Relaxed structures from a DFT study of these cases:
- Zn in place of one Nb atom 0.7 Å below the Si-terminated NbSi2(10-12) surface
- Zn in place of one Nb atom 1.2 Å below the Si-terminated NbSi2(10-12) surface
- Zn in place of one Nb atom 3.3 Å below the Si-terminated NbSi2(10-12) surface
- Zn in place of one Nb atom 4.1 Å below the Si-terminated NbSi2(10-12) surface

They can include metastable forms, forms that only their symmetry keeps from distorting, and reference structures, such as a clean host or a free molecule. Many lattices were held, and may come from another functional. Learned potentials proposed many of the starting structures, and made any amorphous part.

A slab (23 Nb, 52 Si and 1 Zn atoms), relaxed in rev-vdW-DF2 with the first 24 atoms held:
76
Lattice="9.6135 0 0 0 10.6258 0 0 0 23.9" pbc="T T F"
Si 1.15 6.619 5.537
Si 5.957 6.619 5.537
Si 3.553 10.208 5.5
Si 8.36 10.208 5.5
Si 2.403 2.51 5.987
Si 7.21 2.51 5.987
Si 3.657 5.579 6.362
Si 8.464 5.579 6.362
Nb 1.202 9.098 6.381
Nb 6.008 9.098 6.381
Nb 0 1.47 6.812
Nb 4.807 1.47 6.812
Nb 1.202 4.468 7.243
Nb 6.008 4.468 7.243
Si 3.657 7.987 7.262
Si 8.464 7.987 7.262
Si 2.403 0.43 7.637
Si 7.21 0.43 7.637
Si 3.553 3.358 8.124
Si 8.36 3.358 8.124
Si 1.15 6.947 8.087
Si 5.957 6.947 8.087
Si 0 9.874 8.573
Si 4.807 9.874 8.573
Si 1.256 2.303 8.918
Si 6.065 2.305 8.919
Nb 3.6 5.838 8.991
Nb 8.4 5.843 8.978
Nb 2.394 8.826 9.414
Nb 7.206 8.816 9.425
Nb 3.599 1.189 9.829
Nb 8.411 1.197 9.831
Si 1.251 4.711 9.822
Si 6.054 4.725 9.825
Si 0.003 7.809 10.245
Si 4.814 7.811 10.267
Si 1.13 0.077 10.711
Si 5.95 0.077 10.704
Si 3.553 3.691 10.668
Si 8.367 3.695 10.652
Si 2.353 6.636 11.143
Si 7.182 6.656 11.158
Nb 1.199 2.574 11.52
Nb 6.017 2.586 11.528
Si 3.631 9.678 11.571
Si 8.445 9.691 11.573
Nb 0.003 5.586 11.962
Nb 4.804 5.597 11.964
Si 3.666 1.472 12.42
Si 8.469 1.47 12.434
Nb 1.177 8.559 12.506
Nb 5.944 8.583 12.564
Si 2.426 4.481 12.817
Si 7.231 4.52 12.769
Si 5.952 0.512 13.204
Si 1.153 0.463 13.263
Si 3.444 7.441 13.299
Si 8.311 7.47 13.323
Si 4.789 3.404 13.69
Si 9.593 3.352 13.709
Si 6.176 6.409 14.146
Nb 3.57 9.967 14.129
Nb 8.402 9.981 14.138
Si 1.178 6.352 14.205
Nb 2.409 2.353 14.499
Nb 7.19 2.375 14.514
Nb 8.434 5.285 14.931
Zn 3.519 5.147 15.235
Si 1.218 9.413 15.232
Si 6.053 9.823 15.278
Si 0.11 1.278 15.35
Si 4.819 1.384 15.353
Si 4.704 7.867 15.358
Si 9.144 7.761 15.616
Si 5.983 4.371 15.663
Si 1.014 4.121 15.779

A slab (23 Nb, 52 Si and 1 Zn atoms), relaxed in rev-vdW-DF2 with the first 24 atoms held:
76
Lattice="9.6135 0 0 0 10.6258 0 0 0 23.9" pbc="T T F"
Si 1.15 6.619 5.537
Si 5.957 6.619 5.537
Si 3.553 10.208 5.5
Si 8.36 10.208 5.5
Si 2.403 2.51 5.987
Si 7.21 2.51 5.987
Si 3.657 5.579 6.362
Si 8.464 5.579 6.362
Nb 1.202 9.098 6.381
Nb 6.008 9.098 6.381
Nb 0 1.47 6.812
Nb 4.807 1.47 6.812
Nb 1.202 4.468 7.243
Nb 6.008 4.468 7.243
Si 3.657 7.987 7.262
Si 8.464 7.987 7.262
Si 2.403 0.43 7.637
Si 7.21 0.43 7.637
Si 3.553 3.358 8.124
Si 8.36 3.358 8.124
Si 1.15 6.947 8.087
Si 5.957 6.947 8.087
Si 0 9.874 8.573
Si 4.807 9.874 8.573
Si 1.253 2.303 8.922
Si 6.057 2.306 8.93
Nb 3.597 5.837 8.971
Nb 8.4 5.834 8.979
Nb 2.397 8.819 9.417
Nb 7.199 8.83 9.417
Nb 3.604 1.194 9.826
Nb 8.406 1.199 9.835
Si 1.243 4.724 9.823
Si 6.056 4.724 9.824
Si 4.803 7.792 10.238
Si 9.605 7.804 10.227
Si 1.139 0.091 10.702
Si 5.93 0.09 10.707
Si 3.544 3.679 10.7
Si 8.356 3.692 10.685
Si 2.391 6.619 11.16
Si 7.184 6.632 11.154
Nb 1.189 2.581 11.509
Nb 5.973 2.587 11.558
Si 3.667 9.692 11.578
Si 8.474 9.694 11.581
Nb 4.814 5.585 11.965
Nb 9.612 5.608 11.958
Si 8.455 1.496 12.417
Nb 1.192 8.58 12.415
Nb 6.002 8.578 12.442
Si 3.548 1.485 12.467
Si 7.211 4.539 12.8
Si 2.384 4.587 12.779
Si 1.262 0.448 13.268
Si 5.982 0.437 13.25
Si 3.54 7.449 13.316
Si 8.332 7.468 13.297
Si 0.054 3.334 13.758
Si 4.847 3.329 13.796
Si 6.023 6.432 14.25
Si 1.209 6.477 14.222
Nb 3.6 9.959 14.175
Nb 8.411 9.958 14.169
Nb 7.254 2.345 14.507
Nb 8.473 5.277 14.932
Nb 3.621 5.272 14.952
Zn 2.639 2.263 15.064
Si 1.235 9.016 15.054
Si 6.042 9.098 15.108
Si 0.14 1.298 15.305
Si 5.263 0.945 15.486
Si 6.036 4.411 15.72
Si 4.162 7.686 15.694
Si 8.855 7.72 15.68
Si 1.235 4.593 15.788

A slab (23 Nb, 52 Si and 1 Zn atoms), relaxed in rev-vdW-DF2 with the first 24 atoms held:
76
Lattice="9.6135 0 0 0 10.6258 0 0 0 23.9" pbc="T T F"
Si 1.15 6.619 5.537
Si 5.957 6.619 5.537
Si 3.553 10.208 5.5
Si 8.36 10.208 5.5
Si 2.403 2.51 5.987
Si 7.21 2.51 5.987
Si 3.657 5.579 6.362
Si 8.464 5.579 6.362
Nb 1.202 9.098 6.381
Nb 6.008 9.098 6.381
Nb 0 1.47 6.812
Nb 4.807 1.47 6.812
Nb 1.202 4.468 7.243
Nb 6.008 4.468 7.243
Si 3.657 7.987 7.262
Si 8.464 7.987 7.262
Si 2.403 0.43 7.637
Si 7.21 0.43 7.637
Si 3.553 3.358 8.124
Si 8.36 3.358 8.124
Si 1.15 6.947 8.087
Si 5.957 6.947 8.087
Si 0 9.874 8.573
Si 4.807 9.874 8.573
Si 1.251 2.301 8.934
Si 6.063 2.309 8.932
Nb 3.592 5.83 8.971
Nb 8.388 5.814 8.958
Nb 2.387 8.827 9.419
Nb 7.205 8.82 9.433
Nb 3.605 1.205 9.836
Si 1.235 4.703 9.826
Si 6.041 4.716 9.825
Nb 8.415 1.197 9.85
Si 9.598 7.747 10.181
Si 4.781 7.808 10.225
Si 1.157 0.132 10.684
Si 5.949 0.119 10.721
Si 3.547 3.696 10.689
Si 8.355 3.704 10.693
Si 2.364 6.618 11.115
Si 7.188 6.614 11.145
Nb 6.004 2.604 11.55
Si 3.723 9.743 11.546
Nb 1.203 2.572 11.573
Si 8.389 9.732 11.573
Nb 4.778 5.621 11.966
Nb 9.607 5.612 11.97
Zn 1.131 8.547 12.29
Si 3.659 1.503 12.448
Nb 5.997 8.584 12.413
Si 8.46 1.489 12.456
Si 2.371 4.563 12.806
Si 7.181 4.564 12.809
Si 5.988 0.413 13.326
Si 8.215 7.414 13.327
Si 3.602 7.47 13.326
Si 1.165 0.405 13.429
Si 4.797 3.353 13.798
Si 9.6 3.367 13.794
Nb 3.569 9.943 14.129
Nb 8.368 9.947 14.169
Si 5.973 6.515 14.307
Si 1.155 6.422 14.364
Nb 2.393 2.382 14.52
Nb 7.197 2.354 14.519
Nb 3.588 5.331 14.923
Si 1.237 8.885 14.85
Nb 8.395 5.315 14.962
Si 6.013 9.034 15.087
Si 4.84 1.305 15.295
Si 0.021 1.419 15.341
Si 1.149 4.37 15.73
Si 5.963 4.425 15.678
Si 4.026 7.77 15.727
Si 8.753 7.787 15.664

A slab (23 Nb, 52 Si and 1 Zn atoms), relaxed in rev-vdW-DF2 with the first 24 atoms held:
76
Lattice="9.6135 0 0 0 10.6258 0 0 0 23.9" pbc="T T F"
Si 1.15 6.619 5.537
Si 5.957 6.619 5.537
Si 3.553 10.208 5.5
Si 8.36 10.208 5.5
Si 2.403 2.51 5.987
Si 7.21 2.51 5.987
Si 3.657 5.579 6.362
Si 8.464 5.579 6.362
Nb 1.202 9.098 6.381
Nb 6.008 9.098 6.381
Nb 0 1.47 6.812
Nb 4.807 1.47 6.812
Nb 1.202 4.468 7.243
Nb 6.008 4.468 7.243
Si 3.657 7.987 7.262
Si 8.464 7.987 7.262
Si 2.403 0.43 7.637
Si 7.21 0.43 7.637
Si 3.553 3.358 8.124
Si 8.36 3.358 8.124
Si 1.15 6.947 8.087
Si 5.957 6.947 8.087
Si 0 9.874 8.573
Si 4.807 9.874 8.573
Si 1.256 2.27 8.913
Si 6.067 2.304 8.931
Nb 3.581 5.823 8.984
Nb 8.391 5.844 8.978
Nb 2.396 8.818 9.401
Nb 7.196 8.826 9.413
Nb 3.61 1.19 9.823
Si 6.039 4.732 9.827
Si 1.225 4.773 9.823
Nb 8.437 1.227 9.864
Si 4.789 7.809 10.211
Si 9.608 7.812 10.21
Si 1.172 0.099 10.673
Si 5.952 0.108 10.728
Si 3.584 3.699 10.677
Si 8.28 3.753 10.672
Si 2.373 6.643 11.15
Si 7.174 6.641 11.153
Si 8.455 9.703 11.546
Zn 1.246 2.561 11.602
Nb 5.985 2.615 11.558
Si 3.641 9.704 11.558
Nb 4.781 5.614 11.982
Nb 9.608 5.645 11.978
Si 8.332 1.469 12.427
Nb 1.174 8.613 12.397
Nb 5.979 8.583 12.399
Si 3.743 1.44 12.477
Si 7.194 4.594 12.815
Si 2.359 4.619 12.851
Si 3.521 7.486 13.28
Si 8.324 7.482 13.278
Si 5.984 0.407 13.373
Si 1.234 0.319 13.484
Si 4.791 3.409 13.783
Si 0.002 3.479 13.817
Nb 8.388 9.96 14.108
Nb 3.601 9.941 14.164
Si 1.179 6.523 14.313
Si 5.978 6.514 14.308
Nb 2.376 2.396 14.448
Nb 7.213 2.417 14.489
Nb 3.596 5.351 14.982
Nb 8.396 5.373 14.976
Si 6.036 8.953 15.031
Si 1.226 8.932 15.065
Si 0.005 1.438 15.232
Si 4.818 1.431 15.306
Si 5.981 4.433 15.708
Si 1.17 4.465 15.733
Si 3.885 7.777 15.683
Si 8.672 7.814 15.681
